Relaxed surfaces of MnO2 (Fd-3m)

Miller indices refer to the conventional cell with roughly a = 8.0 Å. A slab's termination, or an adsorbate's site, needn't be the most stable one. Unless it was free, the lattice is the bulk crystal's, which may come from another functional.

A (100) slab with H added as an adsorbate (HMn8O16, net moment 25 μB), relaxed in r2SCAN+U with the first 6 atoms held:
25
Lattice="5.7063 0 0 0 5.7063 0 0 0 20.5649" pbc="T T F"
O 0.242 0 5.919
O 2.612 0.001 5.92
Mn 1.428 1.345 6.114
O 0.171 2.854 6.134
O 2.682 2.854 6.135
Mn 1.426 4.364 6.115
O 1.43 1.586 7.936
O 1.429 4.125 7.933
Mn 2.869 2.853 8.002
Mn 5.692 2.852 8.012
O 4.282 1.599 8.132
O 4.285 4.132 8.135
O 3.02 2.873 9.918
O 5.542 2.868 9.918
Mn 4.266 1.424 10.05
Mn 4.27 4.294 9.999
O 3.068 5.7 10.074
O 5.553 0.012 10.16
Mn 0.137 0.098 12.003
O 4.305 1.313 11.959
O 4.288 4.4 12.005
Mn 2.771 0.089 12.177
O 1.403 1.311 12.213
H 4.358 3.5 12.375
O 1.367 4.656 12.551

A (100) slab with H added as an adsorbate (HMn8O16, net moment 25 μB), relaxed in r2SCAN+U with the first 6 atoms held:
25
Lattice="5.7063 0 0 0 5.7063 0 0 0 20.5649" pbc="T T F"
O 0.242 0 5.919
O 2.612 0.001 5.92
Mn 1.428 1.345 6.114
O 0.171 2.854 6.134
O 2.682 2.854 6.135
Mn 1.426 4.364 6.115
O 1.43 1.584 7.933
O 1.43 4.124 7.934
Mn 2.869 2.853 7.998
Mn 5.689 2.853 8.011
O 4.284 1.596 8.125
O 4.284 4.112 8.135
O 5.547 2.85 9.927
O 3.01 2.851 9.931
Mn 4.263 1.419 10.029
Mn 4.261 4.281 10.034
O 3.058 5.702 10.019
O 5.564 0.002 10.139
O 4.299 1.26 11.93
H 1.373 2.17 11.886
O 4.312 4.45 11.953
Mn 0.049 5.683 11.963
Mn 2.841 0.017 12.122
O 1.391 1.299 12.317
O 1.377 4.592 12.395
